Relaxed structures: P-62m Pd2Ge(10-10) on Fm-3m Cu(111)

4 cells of Pd2Ge(10-10) on 17 of Cu(111), with [1-210] along [2-31]; the film is strained by +2.2% and −1.3% in the plane and −0.4% along its normal. The learned potential PET-MAD placed the film on the substrate, for up to three pairs of terminations. DFT then relaxed up to 6 Å on each side of the interface, with the rest of the substrate held and the rest of the film rigid, and the same atoms of each slab alone.

The interface (102 Cu, 24 Ge and 48 Pd atoms), relaxed in r2SCAN+rVV10:
174
Lattice="-1.262 6.5574 0 -13.8817 -2.1858 0 0 0 35.84" pbc="T T F"
Cu -12.619 -1.462 6.923
Cu -10.095 -1.462 6.923
Cu -13.881 0.724 6.923
Cu -11.357 0.724 6.923
Cu -8.833 0.724 6.923
Cu -6.309 0.724 6.923
Cu -3.785 0.724 6.923
Cu -1.261 0.724 6.923
Cu -12.619 2.91 6.923
Cu -10.095 2.91 6.923
Cu -7.571 2.909 6.923
Cu -5.047 2.91 6.923
Cu -2.523 2.909 6.923
Cu -8.833 5.095 6.923
Cu -6.309 5.095 6.923
Cu -3.785 5.095 6.923
Cu -1.261 5.095 6.923
Cu -13.882 -0.734 8.95
Cu -11.358 -0.734 8.95
Cu -8.834 -0.734 8.95
Cu -6.31 -0.734 8.95
Cu -12.62 1.452 8.95
Cu -10.096 1.452 8.95
Cu -7.572 1.452 8.95
Cu -5.048 1.452 8.95
Cu -2.524 1.452 8.95
Cu -13.882 3.638 8.95
Cu -11.358 3.638 8.95
Cu -8.834 3.638 8.95
Cu -6.31 3.638 8.95
Cu -3.786 3.638 8.95
Cu -1.262 3.638 8.95
Cu -5.048 5.824 8.95
Cu -2.524 5.824 8.95
Cu -13.877 -2.184 10.983
Cu -12.615 0.002 10.983
Cu -10.091 0.002 10.983
Cu -7.567 0.002 10.983
Cu -5.043 0.002 10.983
Cu -2.519 0.002 10.983
Cu -13.877 2.188 10.983
Cu -11.353 2.188 10.983
Cu -8.829 2.188 10.983
Cu -6.305 2.188 10.983
Cu -3.781 2.188 10.983
Cu -1.257 2.188 10.983
Cu -12.615 4.374 10.983
Cu -10.091 4.374 10.983
Cu -7.567 4.374 10.983
Cu -5.043 4.374 10.983
Cu -2.519 4.374 10.983
Cu -13.906 0.729 13.043
Cu -11.372 0.714 13.004
Cu -8.807 0.703 13.015
Cu -6.296 0.727 13.03
Cu -1.262 0.742 13.037
Cu -3.783 0.76 13.015
Cu -12.624 2.919 13.044
Cu -10.097 2.91 13.027
Cu -7.574 2.905 13.025
Cu -5.053 2.933 13.011
Cu -2.526 2.947 13.038
Cu -6.315 5.115 13.023
Cu -3.788 5.131 13.023
Cu -12.625 -1.454 13.057
Cu -10.086 -1.451 13.056
Cu -8.826 5.097 13.059
Cu -1.258 5.112 13.06
Cu -12.642 1.403 15.036
Cu -10.066 1.364 14.968
Cu -6.331 3.668 15.047
Cu -3.825 3.702 15.05
Cu -5.069 5.902 15.037
Cu -11.344 -0.766 15.112
Cu -13.903 -0.748 15.136
Cu -6.302 -0.712 15.122
Cu -7.535 1.415 15.078
Cu -5.053 1.503 15.066
Cu -2.521 1.516 15.059
Cu -13.874 3.639 15.141
Cu -11.347 3.622 15.087
Cu -8.828 3.608 15.082
Cu -2.529 5.853 15.091
Cu -8.784 -0.771 15.171
Cu -1.279 3.666 15.159
Cu -11.276 1.992 16.91
Cu -8.86 2.03 16.982
Cu -5.152 4.563 17.048
Cu -2.578 0.109 17.056
Cu -6.354 2.299 17.132
Cu -3.812 2.264 17.064
Cu -7.608 4.422 17.12
Cu -2.694 4.436 17.137
Cu -12.592 -0.151 17.157
Cu -10.071 -0.174 17.184
Cu -5.103 0.129 17.153
Cu -13.768 2.117 17.153
Cu -1.254 2.195 17.241
Cu -10.064 4.194 17.219
Cu -12.571 4.259 17.228
Cu -1.31 6.451 17.245
Cu -7.576 -0.043 17.428
Pd -11.867 2.62 19.18
Pd -8.217 3.04 19.169
Pd -4.81 3.423 19.186
Pd -1.354 4.178 19.203
Ge -9.784 1.111 19.256
Ge -2.722 2.043 19.299
Ge -13.231 0.537 19.355
Ge -6.25 1.417 19.362
Pd -6.93 5.587 19.437
Pd -12.676 -1.869 19.474
Pd -9.246 -1.316 19.499
Pd -3.508 6.143 19.487
Pd -4.338 1.135 21.11
Ge -8.602 4.676 21.108
Ge -5.115 5.151 21.125
Ge -1.655 5.767 21.142
Pd -11.309 0.135 21.167
Pd -7.859 0.648 21.168
Pd -0.902 1.727 21.168
Ge -12.082 4.166 21.155
Pd -10.03 2.665 21.282
Pd -6.548 3.156 21.341
Pd -3.064 3.698 21.325
Pd -13.494 2.105 21.362
Pd -12.713 -1.83 22.679
Pd -9.232 -1.279 22.676
Pd -5.761 -0.763 22.664
Pd -2.308 -0.217 22.672
Ge -13.14 0.539 23.15
Ge -9.686 1.106 23.121
Ge -6.201 1.608 23.141
Ge -2.739 2.16 23.144
Pd -11.833 2.908 23.511
Pd -8.383 3.44 23.502
Pd -4.897 3.976 23.512
Pd -1.44 4.546 23.52
Pd -11.206 -0.41 24.619
Pd -7.735 0.137 24.619
Pd -4.265 0.683 24.619
Pd -0.794 1.23 24.619
Ge -13.785 3.817 24.994
Ge -10.315 4.363 24.994
Ge -6.845 4.91 24.994
Ge -3.374 5.456 24.994
Pd -13.342 1.433 25.411
Pd -9.872 1.98 25.411
Pd -6.402 2.526 25.411
Pd -2.931 3.072 25.411
Pd -12.862 -1.16 26.81
Pd -9.392 -0.613 26.81
Pd -5.922 -0.067 26.81
Pd -2.451 0.48 26.81
Ge -11.447 0.854 26.988
Ge -7.976 1.401 26.988
Ge -4.506 1.947 26.988
Ge -1.036 2.493 26.988
Pd -11.937 3.388 26.959
Pd -8.466 3.934 26.959
Pd -4.996 4.48 26.959
Pd -1.526 5.027 26.959
Pd -13.328 1.381 28.51
Pd -9.858 1.928 28.51
Pd -6.388 2.474 28.51
Pd -2.917 3.021 28.51
Ge -13.828 3.798 28.771
Ge -10.358 4.344 28.771
Ge -6.887 4.891 28.771
Ge -3.417 5.437 28.771
Pd -11.125 -0.777 28.956
Pd -7.654 -0.231 28.956
Pd -4.184 0.316 28.956
Pd -0.713 0.862 28.956

The strained slab of P-62m Pd2Ge(10-10) alone (24 Ge and 48 Pd atoms), relaxed in r2SCAN+rVV10:
72
Lattice="-1.262 6.5574 0 -13.8817 -2.1858 0 0 0 23.04" pbc="T T F"
Pd -11.746 2.462 6.624
Pd -8.276 3.006 6.625
Pd -4.807 3.555 6.624
Pd -1.334 4.095 6.624
Ge -13.184 0.475 6.782
Ge -9.718 1.022 6.784
Ge -6.246 1.568 6.784
Ge -2.782 2.114 6.782
Pd -12.692 -1.93 7.072
Pd -9.226 -1.383 7.074
Pd -5.753 -0.837 7.074
Pd -2.287 -0.291 7.071
Pd -11.306 0.086 8.606
Pd -7.835 0.633 8.603
Pd -4.364 1.178 8.607
Pd -0.895 1.725 8.594
Ge -12.072 4.086 8.586
Ge -8.6 4.631 8.584
Ge -5.13 5.179 8.586
Ge -1.66 5.725 8.58
Pd -13.482 2.066 8.767
Pd -10.013 2.613 8.768
Pd -6.541 3.16 8.768
Pd -3.072 3.706 8.767
Pd -12.714 -1.863 10.152
Pd -9.238 -1.317 10.153
Pd -5.771 -0.771 10.153
Pd -2.296 -0.223 10.152
Ge -13.147 0.518 10.588
Ge -9.675 1.065 10.589
Ge -6.205 1.611 10.589
Ge -2.733 2.158 10.588
Pd -11.842 2.873 10.964
Pd -8.37 3.417 10.963
Pd -4.899 3.966 10.964
Pd -1.429 4.508 10.962
Pd -11.203 -0.428 12.081
Pd -7.733 0.118 12.081
Pd -4.262 0.665 12.081
Pd -0.792 1.211 12.081
Ge -13.783 3.799 12.456
Ge -10.313 4.345 12.456
Ge -6.842 4.892 12.456
Ge -3.372 5.438 12.456
Pd -13.34 1.415 12.873
Pd -9.87 1.961 12.873
Pd -6.399 2.508 12.873
Pd -2.929 3.054 12.873
Pd -12.86 -1.178 14.272
Pd -9.39 -0.632 14.272
Pd -5.919 -0.085 14.272
Pd -2.449 0.461 14.272
Pd -11.934 3.369 14.421
Pd -8.464 3.916 14.421
Pd -4.994 4.462 14.421
Pd -1.523 5.008 14.421
Ge -11.444 0.836 14.45
Ge -7.974 1.382 14.45
Ge -4.504 1.929 14.45
Ge -1.033 2.475 14.45
Pd -13.326 1.363 15.972
Pd -9.856 1.909 15.972
Pd -6.385 2.456 15.972
Pd -2.915 3.002 15.972
Ge -13.826 3.779 16.234
Ge -10.355 4.326 16.234
Ge -6.885 4.872 16.234
Ge -3.414 5.418 16.234
Pd -11.122 -0.796 16.418
Pd -7.652 -0.249 16.418
Pd -4.181 0.297 16.418
Pd -0.711 0.844 16.418

The interface (102 Cu, 24 Ge and 48 Pd atoms), relaxed in r2SCAN+rVV10:
174
Lattice="-1.262 6.5574 0 -13.8817 -2.1858 0 0 0 35.84" pbc="T T F"
Cu -12.619 -1.462 6.918
Cu -10.095 -1.462 6.918
Cu -13.881 0.724 6.918
Cu -11.357 0.724 6.918
Cu -8.833 0.724 6.918
Cu -6.309 0.724 6.918
Cu -3.785 0.724 6.918
Cu -1.261 0.724 6.918
Cu -12.619 2.91 6.918
Cu -10.095 2.91 6.918
Cu -7.571 2.909 6.918
Cu -5.047 2.91 6.918
Cu -2.523 2.909 6.918
Cu -8.833 5.095 6.918
Cu -6.309 5.095 6.918
Cu -3.785 5.095 6.918
Cu -1.261 5.095 6.918
Cu -13.882 -0.734 8.945
Cu -11.358 -0.734 8.945
Cu -8.834 -0.734 8.945
Cu -6.31 -0.734 8.945
Cu -12.62 1.452 8.945
Cu -10.096 1.452 8.945
Cu -7.572 1.452 8.945
Cu -5.048 1.452 8.945
Cu -2.524 1.452 8.945
Cu -13.882 3.638 8.945
Cu -11.358 3.638 8.945
Cu -8.834 3.638 8.945
Cu -6.31 3.638 8.945
Cu -3.786 3.638 8.945
Cu -1.262 3.638 8.945
Cu -5.048 5.824 8.945
Cu -2.524 5.824 8.945
Cu -13.877 -2.184 10.978
Cu -12.615 0.002 10.978
Cu -10.091 0.002 10.978
Cu -7.567 0.002 10.978
Cu -5.043 0.002 10.978
Cu -2.519 0.002 10.978
Cu -13.877 2.188 10.978
Cu -11.353 2.188 10.978
Cu -8.829 2.188 10.978
Cu -6.305 2.188 10.978
Cu -3.781 2.188 10.978
Cu -1.257 2.188 10.978
Cu -12.615 4.374 10.978
Cu -10.091 4.374 10.978
Cu -7.567 4.374 10.978
Cu -5.043 4.374 10.978
Cu -2.519 4.374 10.978
Cu -12.618 -1.451 13.027
Cu -10.088 -1.462 13.03
Cu -13.894 0.733 13.034
Cu -11.348 0.724 13.041
Cu -8.825 0.725 13.046
Cu -1.272 0.734 13.035
Cu -6.308 0.75 13.018
Cu -3.788 0.755 13.015
Cu -12.622 2.908 13.009
Cu -10.08 2.895 13.02
Cu -7.561 2.926 13.018
Cu -5.038 2.959 13.03
Cu -8.842 5.099 13.024
Cu -6.322 5.117 13.004
Cu -3.779 5.11 13.039
Cu -1.267 5.103 13.041
Cu -2.527 2.936 13.062
Cu -6.337 -0.71 15.032
Cu -5.041 1.556 15.031
Cu -11.339 3.571 15.018
Cu -5.074 5.845 15.009
Cu -13.891 -0.752 15.062
Cu -11.319 -0.764 15.082
Cu -8.832 -0.743 15.108
Cu -12.619 1.431 15.06
Cu -10.069 1.41 15.132
Cu -7.555 1.492 15.078
Cu -2.547 1.485 15.091
Cu -13.872 3.614 15.057
Cu -8.818 3.625 15.067
Cu -6.321 3.699 15.084
Cu -2.515 5.822 15.11
Cu -1.269 3.642 15.152
Cu -3.778 3.689 15.189
Cu -5.086 0.149 16.926
Cu -12.598 -0.079 17.027
Cu -2.635 -0.03 17.01
Cu -12.538 4.22 17.032
Cu -10.152 4.239 17.033
Cu -7.556 0.086 17.088
Cu -11.335 2.056 17.149
Cu -1.239 2.088 17.143
Cu -6.321 2.298 17.134
Cu -15.06 4.276 17.123
Cu -13.832 2.102 17.171
Cu -8.836 2.204 17.197
Cu -7.65 4.452 17.161
Cu -5.12 4.455 17.179
Cu -10.079 -0.127 17.338
Cu -3.791 2.244 17.286
Cu -2.498 4.385 17.37
Pd -12.23 -1.509 19.121
Pd -8.152 -1.274 19.105
Pd -1.436 0.094 19.115
Pd -6.484 5.723 19.139
Ge -12.568 0.955 19.229
Ge -9.012 1.08 19.324
Ge -5.364 1.682 19.311
Ge -2.124 2.479 19.343
Pd -7.487 3.082 19.432
Pd -11.2 3.143 19.508
Pd -4.122 4.042 19.526
Pd -14.631 2.449 19.608
Pd -10.379 -0.39 20.921
Pd -3.535 0.76 20.926
Pd -14 -0.651 20.997
Pd -6.997 0.377 20.953
Ge -13.109 4.03 21.272
Ge -2.671 5.685 21.309
Ge -9.604 4.561 21.355
Ge -6.08 5.087 21.375
Pd -12.531 1.67 21.599
Pd -9.222 2.177 21.568
Pd -5.589 2.733 21.621
Pd -2.279 3.299 21.672
Ge -7.263 1.647 23.143
Pd -7.752 4.152 23.148
Pd -12.136 -0.96 23.166
Pd -8.643 -0.394 23.2
Pd -5.224 0.133 23.195
Ge -14.184 0.549 23.175
Pd -1.718 0.689 23.19
Ge -10.709 1.035 23.179
Ge -3.78 2.118 23.212
Pd -14.677 3.08 23.167
Pd -11.218 3.64 23.197
Pd -4.279 4.735 23.225
Pd -12.617 1.658 24.718
Pd -9.146 2.205 24.718
Pd -5.676 2.751 24.718
Pd -2.206 3.298 24.718
Ge -13.079 4.075 25.096
Ge -9.608 4.621 25.096
Ge -6.138 5.168 25.096
Ge -2.668 5.714 25.096
Pd -13.928 -0.803 25.422
Pd -10.457 -0.257 25.422
Pd -6.987 0.289 25.422
Pd -3.516 0.836 25.422
Pd -14.599 2.604 26.61
Pd -11.129 3.15 26.61
Pd -7.658 3.697 26.61
Pd -4.188 4.243 26.61
Ge -12.432 0.853 27.018
Ge -8.962 1.4 27.018
Ge -5.492 1.946 27.018
Ge -2.021 2.493 27.018
Pd -11.992 -1.594 27.409
Pd -8.521 -1.048 27.409
Pd -5.051 -0.501 27.409
Pd -1.581 0.045 27.409
Pd -14.061 -0.074 28.611
Pd -10.59 0.473 28.611
Pd -7.12 1.019 28.611
Pd -3.649 1.566 28.611
Pd -12.809 2.48 28.856
Pd -9.338 3.026 28.856
Pd -5.868 3.572 28.856
Pd -2.397 4.119 28.856
Ge -14.844 3.922 28.957
Ge -11.373 4.469 28.957
Ge -7.903 5.015 28.957
Ge -4.432 5.562 28.957

The strained slab of P-62m Pd2Ge(10-10) alone (24 Ge and 48 Pd atoms), relaxed in r2SCAN+rVV10:
72
Lattice="-1.262 6.5574 0 -13.8817 -2.1858 0 0 0 23.04" pbc="T T F"
Pd -12.28 -1.6 6.606
Pd -8.263 -1.025 6.559
Pd -5.339 -0.508 6.606
Pd -1.322 0.068 6.56
Ge -12.343 0.848 6.941
Ge -9.047 1.332 6.919
Ge -5.401 1.94 6.941
Ge -2.104 2.425 6.919
Pd -14.501 2.355 7.284
Pd -11.156 3.175 7.261
Pd -7.561 3.447 7.285
Pd -4.213 4.265 7.259
Pd -14.033 -0.493 8.427
Pd -10.444 -0.271 8.436
Pd -7.093 0.601 8.426
Pd -3.503 0.822 8.436
Ge -13.073 4.075 8.761
Ge -9.579 4.648 8.754
Ge -6.129 5.168 8.76
Ge -2.639 5.74 8.754
Pd -9.273 2.245 9.229
Pd -2.332 3.338 9.229
Pd -12.509 1.709 9.263
Pd -5.568 2.801 9.263
Pd -12.188 -0.968 10.682
Pd -8.604 -0.407 10.691
Pd -5.247 0.124 10.681
Ge -14.208 0.577 10.697
Pd -1.664 0.686 10.691
Ge -7.267 1.67 10.697
Pd -14.688 3.095 10.672
Pd -7.747 4.188 10.672
Ge -10.698 0.989 10.759
Ge -3.758 2.082 10.759
Pd -11.228 3.703 10.8
Pd -4.287 4.796 10.8
Pd -12.615 1.661 12.254
Pd -9.144 2.207 12.254
Pd -5.674 2.753 12.254
Pd -2.204 3.3 12.254
Ge -13.077 4.077 12.631
Ge -9.607 4.624 12.631
Ge -6.136 5.17 12.631
Ge -2.666 5.716 12.631
Pd -13.925 -0.801 12.958
Pd -10.455 -0.255 12.958
Pd -6.985 0.292 12.958
Pd -3.514 0.838 12.958
Pd -14.597 2.606 14.146
Pd -11.127 3.152 14.146
Pd -7.656 3.699 14.146
Pd -4.186 4.245 14.146
Ge -12.43 0.855 14.554
Ge -8.96 1.402 14.554
Ge -5.489 1.948 14.554
Ge -2.019 2.495 14.554
Pd -11.99 -1.592 14.945
Pd -8.519 -1.045 14.945
Pd -5.049 -0.499 14.945
Pd -1.579 0.048 14.945
Pd -14.059 -0.071 16.146
Pd -10.588 0.475 16.146
Pd -7.118 1.022 16.146
Pd -3.647 1.568 16.146
Pd -12.807 2.482 16.392
Pd -9.336 3.028 16.392
Pd -5.866 3.575 16.392
Pd -2.396 4.121 16.392
Ge -14.842 3.925 16.492
Ge -11.371 4.471 16.492
Ge -7.901 5.018 16.492
Ge -4.43 5.564 16.492

The interface (102 Cu, 24 Ge and 48 Pd atoms), relaxed in r2SCAN+rVV10:
174
Lattice="-1.262 6.5574 0 -13.8817 -2.1858 0 0 0 35.84" pbc="T T F"
Cu -12.619 -1.462 6.837
Cu -10.095 -1.462 6.837
Cu -13.881 0.724 6.837
Cu -11.357 0.724 6.837
Cu -8.833 0.724 6.837
Cu -6.309 0.724 6.837
Cu -3.785 0.724 6.837
Cu -1.261 0.724 6.837
Cu -12.619 2.91 6.837
Cu -10.095 2.91 6.837
Cu -7.571 2.909 6.837
Cu -5.047 2.91 6.837
Cu -2.523 2.909 6.837
Cu -8.833 5.095 6.837
Cu -6.309 5.095 6.837
Cu -3.785 5.095 6.837
Cu -1.261 5.095 6.837
Cu -13.882 -0.734 8.865
Cu -11.358 -0.734 8.865
Cu -8.834 -0.734 8.865
Cu -6.31 -0.734 8.865
Cu -12.62 1.452 8.865
Cu -10.096 1.452 8.865
Cu -7.572 1.452 8.865
Cu -5.048 1.452 8.865
Cu -2.524 1.452 8.865
Cu -13.882 3.638 8.865
Cu -11.358 3.638 8.865
Cu -8.834 3.638 8.865
Cu -6.31 3.638 8.865
Cu -3.786 3.638 8.865
Cu -1.262 3.638 8.865
Cu -5.048 5.824 8.865
Cu -2.524 5.824 8.865
Cu -13.877 -2.184 10.897
Cu -12.615 0.002 10.897
Cu -10.091 0.002 10.897
Cu -7.567 0.002 10.897
Cu -5.043 0.002 10.897
Cu -2.519 0.002 10.897
Cu -13.877 2.188 10.897
Cu -11.353 2.188 10.897
Cu -8.829 2.188 10.897
Cu -6.305 2.188 10.897
Cu -3.781 2.188 10.897
Cu -1.257 2.188 10.897
Cu -12.615 4.374 10.897
Cu -10.091 4.374 10.897
Cu -7.567 4.374 10.897
Cu -5.043 4.374 10.897
Cu -2.519 4.374 10.897
Cu -13.897 0.719 12.929
Cu -11.34 0.711 12.935
Cu -8.82 0.726 12.943
Cu -3.788 0.749 12.946
Cu -6.306 0.759 12.933
Cu -12.617 2.911 12.939
Cu -10.087 2.906 12.937
Cu -7.571 2.933 12.927
Cu -8.834 5.117 12.945
Cu -6.313 5.135 12.934
Cu -12.609 -1.453 12.958
Cu -10.081 -1.458 12.964
Cu -1.268 0.731 12.961
Cu -2.541 2.922 12.963
Cu -5.045 2.95 12.951
Cu -3.781 5.118 12.975
Cu -1.266 5.107 12.962
Cu -12.606 1.378 14.908
Cu -13.867 -0.774 15.001
Cu -11.306 -0.769 15.042
Cu -8.821 -0.718 15.045
Cu -6.327 -0.658 14.97
Cu -10.062 1.411 14.988
Cu -7.576 1.496 14.976
Cu -5.046 1.526 14.973
Cu -2.543 1.45 15.024
Cu -13.866 3.618 15
Cu -11.332 3.602 14.973
Cu -1.281 3.609 14.986
Cu -8.833 3.67 14.973
Cu -6.338 3.718 14.961
Cu -5.061 5.865 14.997
Cu -3.798 3.683 15.073
Cu -2.507 5.829 15.063
Cu -13.801 2.034 16.9
Cu -11.368 2.047 16.907
Cu -12.587 -0.166 17.035
Cu -5.104 0.142 16.981
Cu -1.216 2.053 17.022
Cu -8.876 2.289 17.025
Cu -6.361 2.308 16.951
Cu -12.551 4.214 17.044
Cu -10.126 4.38 17.038
Cu -7.649 4.567 17.016
Cu -2.576 -0.065 17.089
Cu -7.622 0.118 17.082
Cu -3.769 2.214 17.129
Cu -2.455 4.339 17.133
Cu -5.177 4.461 17.067
Cu -15.062 4.252 17.175
Cu -10.103 -0.06 17.306
Ge -12.386 1.108 19.079
Ge -5.342 1.923 19.09
Ge -8.806 1.325 19.197
Pd -14.544 2.501 19.211
Ge -1.969 2.596 19.203
Pd -10.765 2.992 19.163
Pd -7.429 3.357 19.169
Pd -3.955 4.052 19.223
Pd -11.927 -1.505 19.304
Pd -8.275 -1.091 19.325
Pd -4.862 -0.652 19.347
Pd -1.419 0.139 19.337
Pd -13.876 -0.055 20.715
Pd -10.524 0.416 20.681
Pd -6.869 0.888 20.73
Pd -3.546 1.461 20.727
Ge -11.256 4.562 21.032
Ge -14.72 4.06 21.102
Ge -7.75 4.991 21.057
Ge -4.257 5.623 21.084
Pd -12.598 2.375 21.366
Pd -5.641 3.354 21.442
Pd -9.064 2.708 21.483
Pd -2.169 3.828 21.526
Pd -8.502 -0.424 22.624
Pd -1.537 0.678 22.631
Pd -11.953 -0.97 22.656
Pd -5 0.077 22.669
Ge -14.042 0.753 23.023
Ge -10.618 1.277 23.004
Ge -7.113 1.814 23.012
Ge -3.703 2.361 23.026
Pd -11.059 3.686 23.337
Pd -14.535 3.145 23.361
Pd -7.607 4.22 23.367
Pd -4.12 4.778 23.369
Pd -13.754 -0.8 24.937
Pd -10.284 -0.254 24.937
Pd -6.813 0.292 24.937
Pd -3.343 0.839 24.937
Pd -12.453 1.67 24.868
Pd -8.983 2.216 24.868
Pd -5.512 2.763 24.868
Pd -2.042 3.309 24.868
Ge -12.959 4.283 24.887
Ge -9.488 4.83 24.887
Ge -6.018 5.376 24.887
Ge -2.548 5.922 24.887
Pd -14.527 3.108 26.369
Pd -11.057 3.655 26.369
Pd -7.586 4.201 26.369
Pd -4.116 4.748 26.369
Ge -14.096 0.714 26.859
Ge -10.626 1.26 26.859
Ge -7.155 1.807 26.859
Ge -3.685 2.353 26.859
Pd -11.916 -1.088 27.189
Pd -8.445 -0.542 27.189
Pd -4.975 0.004 27.189
Pd -1.504 0.551 27.189
Pd -12.594 2.331 28.297
Pd -9.123 2.877 28.297
Pd -5.653 3.423 28.297
Pd -2.183 3.97 28.297
Ge -14.702 3.983 28.688
Ge -11.231 4.529 28.688
Ge -7.761 5.076 28.688
Ge -4.29 5.622 28.688
Pd -13.867 -0.163 29.051
Pd -10.396 0.383 29.051
Pd -6.926 0.93 29.051
Pd -3.456 1.476 29.051

The strained slab of P-62m Pd2Ge(10-10) alone (24 Ge and 48 Pd atoms), relaxed in r2SCAN+rVV10:
72
Lattice="-1.262 6.5574 0 -13.8817 -2.1858 0 0 0 23.04" pbc="T T F"
Ge -12.303 0.882 6.562
Ge -8.832 1.427 6.562
Ge -5.362 1.974 6.56
Pd -14.346 2.346 6.618
Ge -1.891 2.52 6.562
Pd -10.875 2.892 6.619
Pd -7.406 3.438 6.617
Pd -3.934 3.985 6.618
Pd -11.84 -1.64 6.9
Pd -8.368 -1.094 6.903
Pd -4.898 -0.547 6.899
Pd -1.429 0 6.901
Pd -13.896 -0.15 8.112
Pd -10.427 0.397 8.111
Pd -6.953 0.943 8.112
Pd -3.486 1.49 8.112
Ge -14.718 3.945 8.479
Ge -11.249 4.491 8.479
Ge -7.775 5.037 8.479
Ge -4.307 5.584 8.479
Pd -12.54 2.185 8.882
Pd -9.068 2.729 8.883
Pd -5.599 3.28 8.88
Pd -2.127 3.823 8.883
Pd -11.951 -0.949 10.088
Pd -8.481 -0.401 10.087
Pd -5.01 0.143 10.088
Pd -1.541 0.691 10.088
Ge -14.06 0.734 10.429
Ge -10.59 1.28 10.429
Ge -7.118 1.827 10.429
Ge -3.65 2.373 10.429
Pd -14.524 3.154 10.777
Pd -11.052 3.7 10.777
Pd -7.583 4.246 10.777
Pd -4.112 4.793 10.777
Pd -12.443 1.685 12.294
Pd -8.973 2.231 12.294
Pd -5.502 2.777 12.294
Pd -2.032 3.324 12.294
Ge -12.949 4.298 12.314
Ge -9.478 4.844 12.314
Ge -6.008 5.391 12.314
Ge -2.538 5.937 12.314
Pd -13.744 -0.786 12.364
Pd -10.274 -0.239 12.364
Pd -6.803 0.307 12.364
Pd -3.333 0.854 12.364
Pd -14.517 3.123 13.796
Pd -11.047 3.67 13.796
Pd -7.576 4.216 13.796
Pd -4.106 4.762 13.796
Ge -14.086 0.728 14.285
Ge -10.616 1.275 14.285
Ge -7.145 1.821 14.285
Ge -3.675 2.368 14.285
Pd -11.905 -1.074 14.615
Pd -8.435 -0.527 14.615
Pd -4.965 0.019 14.615
Pd -1.494 0.566 14.615
Pd -12.584 2.345 15.724
Pd -9.113 2.892 15.724
Pd -5.643 3.438 15.724
Pd -2.172 3.985 15.724
Ge -14.691 3.998 16.114
Ge -11.221 4.544 16.114
Ge -7.751 5.09 16.114
Ge -4.28 5.637 16.114
Pd -13.857 -0.148 16.478
Pd -10.386 0.398 16.478
Pd -6.916 0.944 16.478
Pd -3.446 1.491 16.478
